Relaxed point defects in Ti4Ga2AlGe5 (I-4m2)

Each is one defect in a periodic cell, named by the atoms that it adds and removes. Nearby atoms may have rearranged, and its site needn't be the most stable one. Unless it was free, the lattice is the bulk crystal's, which may come from another functional.

One interstitial Ga atom (Al9Ga19Ge45Ti36), relaxed in r2SCAN with the lattice free:
109
Lattice="-11.1425 0 0 0 -11.1145 -0.0046 16.7137 -16.6663 14.0601" pbc="T T T"
Ge -7.434 -11.103 0.002
Ge -3.704 -11.103 0.002
Ge 0.002 -11.102 -0.003
Ge -9.299 -9.242 0.006
Ge -5.569 -9.242 0.007
Ge -1.84 -9.242 0.006
Ge -7.434 -7.382 0.005
Ge -3.705 -7.382 0.005
Ge 0.002 -7.384 0.001
Ge -5.569 -5.524 0.005
Ge -5.569 -1.846 0.005
Ti 0.002 -12.951 2.049
Ti -7.421 -9.243 2.046
Ti -3.717 -9.243 2.046
Ti 0.002 -5.535 2.049
Ti -7.43 -12.956 2.05
Ti -3.708 -12.956 2.05
Ti 0.002 -9.244 2.06
Ti -7.431 -5.531 2.055
Ti -3.708 -5.531 2.055
Ge -5.569 -11.104 2.789
Ge -1.867 -11.087 2.768
Ge 1.871 -11.087 2.768
Ge -5.569 -7.385 2.788
Ge -1.866 -7.396 2.777
Ge 1.87 -7.396 2.777
Ge -5.569 -3.685 2.795
Ge -1.847 -3.691 2.783
Ge 1.851 -3.691 2.783
Ga -5.569 -12.945 4.542
Ga -1.873 -12.936 4.482
Ga 1.877 -12.936 4.482
Ga -5.569 -9.244 4.519
Ga -1.882 -9.248 4.529
Ga 1.886 -9.248 4.529
Ga -1.852 -5.551 4.509
Ga 1.856 -5.551 4.509
Ga -5.569 -5.544 4.538
Ti 0.002 -11.06 4.818
Ti 0.002 -7.445 4.811
Ti -3.722 -14.804 4.868
Ti 0.002 -14.784 4.907
Ti 3.727 -14.804 4.868
Ti -3.721 -11.091 4.878
Ti 3.726 -11.091 4.878
Ti -3.721 -7.397 4.874
Ti 3.725 -7.397 4.874
Al 0.002 -16.919 6.832
Ga 0.002 -12.647 6.834
Ge -2.096 -14.833 6.88
Ge 2.1 -14.833 6.88
Ge -1.907 -18.543 6.993
Ge 1.911 -18.543 6.993
Ge 5.573 -18.534 7.002
Al 3.766 -16.717 7.005
Al 7.381 -16.717 7.005
Ge 5.573 -14.799 7.02
Al 3.75 -12.9 7.006
Al 7.397 -12.9 7.006
Ge -1.919 -11.053 7.01
Ge 1.923 -11.053 7.01
Ge 5.573 -11.078 7.008
Al 0.002 -9.242 7.003
Al 3.746 -9.239 7.003
Al 7.401 -9.239 7.003
Al 0.002 -14.755 7.945
Ti 1.87 -20.355 9.121
Ti 5.573 -20.352 9.129
Ti 9.277 -20.355 9.121
Ti 1.792 -16.597 9.101
Ti 5.573 -16.647 9.14
Ti 9.354 -16.597 9.101
Ti 1.801 -12.981 9.112
Ti 9.346 -12.981 9.112
Ti 5.573 -12.946 9.139
Ga 3.702 -22.227 9.478
Ga 7.445 -22.227 9.478
Ga 11.145 -22.173 9.53
Ga 3.698 -18.477 9.476
Ga 7.448 -18.477 9.476
Ga 11.145 -18.524 9.496
Ga 3.71 -14.795 9.454
Ga 7.436 -14.795 9.454
Ga 11.145 -14.794 10.221
Ge 5.573 -22.193 11.212
Ge 9.276 -22.203 11.238
Ge 13.013 -22.203 11.238
Ge 5.573 -18.51 11.209
Ge 9.285 -18.497 11.227
Ge 13.004 -18.497 11.227
Ge 5.573 -14.795 11.212
Ge 9.106 -14.792 11.378
Ge 13.183 -14.792 11.378
Ti 3.748 -24.025 12.007
Ti 7.398 -24.025 12.007
Ti 11.145 -23.998 12.048
Ti 3.718 -20.351 11.973
Ti 7.429 -20.351 11.973
Ti 11.145 -20.351 11.983
Ti 3.745 -16.679 12.007
Ti 7.401 -16.679 12.007
Ti 11.145 -16.701 12.049
Ge 5.573 -20.351 14.04
Ge 9.284 -20.351 14.041
Ge 13.005 -20.351 14.041
Ge 7.428 -22.198 14.051
Ge 14.861 -22.198 14.051
Ge 7.429 -18.506 14.051
Ge 14.86 -18.506 14.051
